Relaxed structures from a DFT study of a free-standing (110) film of 5 cation layers cut from polar orthorhombic (Pca21) HfO2; polar axis c, bare

They can include metastable forms, forms that only their symmetry keeps from distorting, and reference structures, such as a clean host or a free molecule. Many lattices were held, and may come from another functional. Learned potentials proposed many of the starting structures, and made any amorphous part.

A film (10 Hf and 20 O atoms), relaxed in r2SCAN+rVV10:
30
Lattice="5.0381 0 0 0 7.2419 0 0 0 22.4" pbc="T T F"
O 2.882 0.829 7.049
O 0.007 5.242 7.005
O 2.431 5.332 7.2
Hf 1.196 3.659 7.454
Hf 1.284 6.997 7.494
O 0.389 1.749 7.558
O 3.001 3.239 8.314
Hf 3.738 5.213 8.744
Hf 3.73 1.415 8.795
O 4.995 6.874 9.12
O 0.464 4.06 9.218
O 2.449 6.969 9.24
O 5.015 1.754 10.57
O 3.015 4.614 10.576
O 2.49 1.898 10.749
Hf 1.22 0.102 10.914
Hf 1.258 3.538 11.034
O 0.543 5.532 11.547
O 3.018 7.018 11.994
Hf 3.754 1.732 12.448
Hf 3.756 5.211 12.496
O 4.98 3.367 12.624
O 0.569 0.724 12.854
O 2.396 3.639 12.895
O 3.213 1.215 14.269
Hf 0.99 4.133 14.445
O 4.334 5.12 14.354
Hf 1.431 0.616 14.649
O 1.717 5.918 15.016
O 0.894 2.408 15.395

A film (10 Hf and 20 O atoms), relaxed in r2SCAN+rVV10:
30
Lattice="5.0381 0 0 0 7.2419 0 0 0 22.2" pbc="T T F"
O 2.877 0.855 7.008
O 0.033 5.225 6.99
O 2.469 5.32 7.184
Hf 1.227 3.652 7.428
O 0.401 1.749 7.542
Hf 1.308 6.979 7.45
O 3.027 3.243 8.322
Hf 3.741 1.406 8.765
Hf 3.755 5.189 8.769
O 5.017 6.872 9.085
O 0.512 4.07 9.199
O 2.476 6.936 9.182
O 5.02 1.776 10.546
O 3.067 4.606 10.639
O 2.487 1.873 10.671
Hf 1.233 0.063 10.832
Hf 1.28 3.563 11.01
O 0.578 5.514 11.533
O 3.1 6.981 11.845
Hf 3.751 1.678 12.366
O 0.61 0.717 12.736
O 5.001 3.388 12.706
Hf 3.748 5.257 12.689
O 2.513 3.446 12.838
O 3.172 0.991 14.138
Hf 1.163 3.903 14.299
O 5.005 5.545 14.327
O 2.42 5.563 14.313
Hf 1.397 0.255 14.449
O 0.965 2.12 15.21
